Relaxed structures: Pmmn Ag3Sn(100) on I4/mcm CuAl2(101)

3 cells of Ag3Sn(100) on 4 of CuAl2(101), with [010] along [010]; the film is strained by −0.5% and −1.0% in the plane and +1.1% along its normal. The learned potential PET-MAD placed the film on the substrate, for up to three pairs of terminations. DFT then relaxed up to 6 Å on each side of the interface, with the rest of the substrate held and the rest of the film rigid, and the same atoms of each slab alone.

The interface (45 Ag, 56 Al, 28 Cu and 15 Sn atoms), relaxed in r2SCAN+rVV10:
144
Lattice="-3.6867 4.721 0 -12.0909 -9.442 0 0 0 38.4" pbc="T T F"
Al -14.819 -5.69 7.391
Al -9.953 -5.69 7.391
Al -8.774 -0.969 7.391
Al -3.908 -0.969 7.391
Cu -14.004 -3.355 7.587
Cu -9.138 -3.355 7.587
Cu -7.959 1.366 7.587
Cu -3.093 1.366 7.587
Al -12.729 -7.466 7.963
Al -11.549 -2.745 7.963
Al -6.683 -2.745 7.963
Al -5.504 1.976 7.963
Al -12.805 -4.984 9.152
Al -7.938 -4.984 9.152
Al -6.759 -0.263 9.152
Al -1.893 -0.263 9.152
Cu -15.263 -4.357 9.508
Cu -10.396 -4.357 9.508
Cu -9.217 0.364 9.508
Cu -4.351 0.364 9.508
Al -10.39 -6.88 9.866
Al -9.21 -2.159 9.866
Al -4.344 -2.159 9.866
Al -3.165 2.562 9.866
Al -12.879 -7.489 11.018
Al -11.7 -2.768 11.018
Al -6.834 -2.768 11.018
Al -5.655 1.953 11.018
Cu -11.623 -5.285 11.381
Cu -10.444 -0.564 11.381
Cu -5.578 -0.564 11.381
Cu -4.398 4.157 11.381
Al -14.052 -4.609 11.706
Al -9.186 -4.609 11.706
Al -8.007 0.112 11.706
Al -3.141 0.112 11.706
Al -10.396 -6.909 12.891
Al -9.217 -2.188 12.891
Al -4.351 -2.188 12.891
Al -3.171 2.533 12.891
Cu -12.829 -6.219 13.231
Cu -7.963 -6.218 13.231
Cu -6.784 -1.498 13.231
Cu -1.918 -1.497 13.231
Al -11.569 -4.025 13.571
Al -6.703 -4.025 13.571
Al -5.524 0.696 13.571
Al -0.658 0.696 13.571
Al -9.213 -4.63 14.726
Al -8.047 0.126 14.745
Al -3.183 0.111 14.735
Al -14.087 -4.631 14.757
Cu -12.837 -2.448 15.09
Cu -7.971 -2.4 15.089
Cu -3.12 -2.425 15.09
Cu -1.908 2.278 15.104
Al -10.421 -1.728 15.443
Al -5.557 -1.697 15.447
Al -4.358 2.944 15.41
Al -11.559 -6.483 15.465
Al -6.754 -4.057 16.617
Al -11.541 -4.023 16.611
Al -0.639 0.637 16.635
Al -5.571 0.696 16.699
Cu -9.172 -3.36 16.9
Cu -13.999 -3.386 17.009
Cu -4.384 -3.312 16.964
Cu -3.099 1.339 16.989
Al -13.859 -5.909 17.268
Al -9.051 -5.903 17.28
Al -3.162 -1.118 17.261
Al -7.964 -1.044 17.276
Al -4.447 2.985 18.234
Al -10.442 -1.762 18.51
Al -11.47 -6.58 18.62
Al -5.59 -1.628 18.597
Cu -15.25 -4.453 18.888
Cu -10.24 -4.324 18.862
Cu -5.682 -4.193 18.895
Al -12.725 -4.136 19.043
Al -7.951 -3.161 18.993
Cu -4.304 0.481 18.977
Al -6.793 1.409 19.048
Al -1.75 1.405 19.075
Ag -7.76 -5.074 20.864
Ag -13.887 -5.65 21.038
Ag -3.886 -1.633 20.994
Ag -9.625 -2.759 21.094
Sn -4.69 3.41 21.067
Ag -12.067 -7.93 21.186
Ag -10.951 -5.333 21.151
Ag -6.659 -2.353 21.153
Sn -8.491 -0.045 21.247
Ag -5.718 0.559 21.247
Ag -2.905 1.046 21.308
Sn -12.766 -2.804 21.363
Ag -15.393 -5.042 23.53
Ag -6.54 -3.984 23.532
Sn -13.571 -7.395 23.623
Ag -10.68 -7.049 23.618
Ag -12.491 -4.674 23.555
Sn -9.449 -4.349 23.567
Ag -11.232 -1.942 23.563
Ag -8.371 -1.644 23.593
Sn -5.436 -1.149 23.593
Ag -2.559 -0.76 23.562
Ag -7.312 1.248 23.581
Ag -4.439 1.645 23.62
Ag -11.931 -8.093 25.984
Ag -13.773 -5.735 25.984
Ag -10.858 -5.364 25.984
Ag -7.901 -4.946 25.984
Sn -12.703 -3.002 25.984
Ag -9.742 -2.588 25.984
Ag -6.827 -2.216 25.984
Ag -3.87 -1.799 25.984
Sn -8.672 0.146 25.984
Ag -5.712 0.56 25.984
Ag -2.797 0.931 25.984
Sn -4.642 3.293 25.984
Sn -13.502 -7.416 28.394
Ag -10.558 -7.073 28.417
Ag -15.382 -5.087 28.407
Ag -12.449 -4.65 28.414
Sn -9.472 -4.269 28.394
Ag -6.527 -3.926 28.417
Ag -11.352 -1.94 28.407
Ag -8.419 -1.502 28.414
Sn -5.441 -1.122 28.394
Ag -2.497 -0.778 28.417
Ag -7.321 1.207 28.407
Ag -4.388 1.645 28.414
Ag -11.931 -8.118 30.777
Ag -13.796 -5.732 30.777
Ag -10.874 -5.369 30.794
Ag -7.901 -4.971 30.777
Ag -9.766 -2.585 30.777
Ag -6.843 -2.222 30.794
Ag -3.871 -1.823 30.777
Ag -5.736 0.563 30.777
Ag -2.813 0.925 30.794
Sn -12.71 -3.004 31.034
Sn -8.679 0.144 31.034
Sn -4.649 3.291 31.034

The strained slab of Pmmn Ag3Sn(100) alone (45 Ag and 15 Sn atoms), relaxed in r2SCAN+rVV10:
60
Lattice="-3.6867 4.721 0 -12.0909 -9.442 0 0 0 24" pbc="T T F"
Sn -12.723 -3.027 7.062
Sn -8.693 0.12 7.062
Sn -4.662 3.268 7.062
Ag -11.968 -8.137 7.182
Ag -13.811 -5.776 7.181
Ag -10.909 -5.409 7.181
Ag -7.937 -4.991 7.181
Ag -9.78 -2.629 7.181
Ag -6.878 -2.263 7.181
Ag -3.906 -1.843 7.182
Ag -5.75 0.517 7.182
Ag -2.848 0.885 7.181
Sn -13.534 -7.459 9.587
Ag -10.601 -7.114 9.575
Ag -15.404 -5.12 9.588
Ag -12.488 -4.698 9.576
Sn -9.504 -4.312 9.587
Ag -6.571 -3.968 9.575
Ag -11.374 -1.973 9.588
Ag -8.457 -1.551 9.576
Sn -5.473 -1.165 9.587
Ag -2.54 -0.82 9.575
Ag -7.344 1.174 9.588
Ag -4.427 1.596 9.576
Ag -11.96 -8.126 12.001
Ag -13.801 -5.768 12.001
Ag -10.886 -5.397 12.001
Ag -7.93 -4.979 12.001
Sn -12.732 -3.034 12.001
Ag -9.771 -2.62 12.001
Ag -6.856 -2.249 12.001
Ag -3.899 -1.831 12.001
Sn -8.701 0.113 12.001
Ag -5.741 0.527 12.001
Ag -2.826 0.898 12.001
Sn -4.671 3.26 12.001
Sn -13.531 -7.449 14.411
Ag -10.586 -7.106 14.434
Ag -15.411 -5.12 14.424
Ag -12.478 -4.682 14.431
Sn -9.501 -4.302 14.411
Ag -6.556 -3.958 14.434
Ag -11.38 -1.973 14.424
Ag -8.447 -1.535 14.431
Sn -5.47 -1.154 14.411
Ag -2.526 -0.811 14.434
Ag -7.35 1.175 14.424
Ag -4.417 1.612 14.431
Ag -11.96 -8.151 16.794
Ag -13.825 -5.765 16.794
Ag -10.902 -5.402 16.811
Ag -7.93 -5.003 16.794
Ag -9.795 -2.617 16.794
Ag -6.872 -2.255 16.811
Ag -3.899 -1.856 16.794
Ag -5.765 0.53 16.794
Ag -2.842 0.893 16.811
Sn -12.738 -3.036 17.051
Sn -8.708 0.111 17.051
Sn -4.678 3.258 17.051
